Relaxed structures: antimonene on WSe2

In the stack, the two sheets are strained by up to about 3% to share a cell.

The stack (Sb18Se26W13), relaxed in r2SCAN+rVV10:
57
Lattice="12.0653 0 0 6.0327 10.4489 0 0 0 22.674" pbc="T T F"
Se 6.96 0.268 7.015
Se 3.713 1.072 7.014
Se 12.53 1.875 7.012
Se 9.281 2.68 7.013
Se 6.033 3.483 7.016
Se 2.785 4.287 7.015
Se 11.602 5.091 7.015
Se 8.353 5.894 7.016
Se 5.105 6.697 7.014
Se 13.921 7.502 7.015
Se 10.673 8.305 7.015
Se 7.425 9.109 7.013
Se 16.241 9.913 7.012
W 0 -0.001 8.661
W 8.817 0.805 8.663
W 5.568 1.608 8.669
W 2.321 2.41 8.666
W 11.139 3.215 8.664
W 7.889 4.019 8.668
W 4.641 4.823 8.67
W 13.458 5.626 8.669
W 10.21 6.43 8.669
W 6.96 7.233 8.667
W 15.777 8.038 8.665
W 12.529 8.842 8.669
W 9.28 9.644 8.667
Se 6.962 0.271 10.321
Se 3.711 1.068 10.322
Se 12.53 1.871 10.312
Se 9.287 2.68 10.316
Se 6.034 3.484 10.326
Se 2.785 4.285 10.324
Se 11.604 5.088 10.322
Se 8.353 5.894 10.324
Se 5.101 6.701 10.321
Se 13.922 7.505 10.323
Se 10.671 8.306 10.325
Se 7.42 9.107 10.317
Se 16.241 9.917 10.311
Sb 4.333 2.494 14.031
Sb 8.349 2.492 14.035
Sb 12.374 2.496 14.038
Sb 6.344 5.973 14.031
Sb 10.363 5.977 14.03
Sb 14.386 5.974 14.031
Sb 8.358 9.46 14.034
Sb 12.375 9.455 14.031
Sb 16.398 9.454 14.039
Sb 0.311 0.17 15.682
Sb 4.334 0.171 15.683
Sb 8.352 0.169 15.683
Sb 2.322 3.653 15.684
Sb 6.342 3.653 15.685
Sb 10.362 3.655 15.682
Sb 4.332 7.133 15.684
Sb 8.353 7.136 15.682
Sb 12.375 7.135 15.682
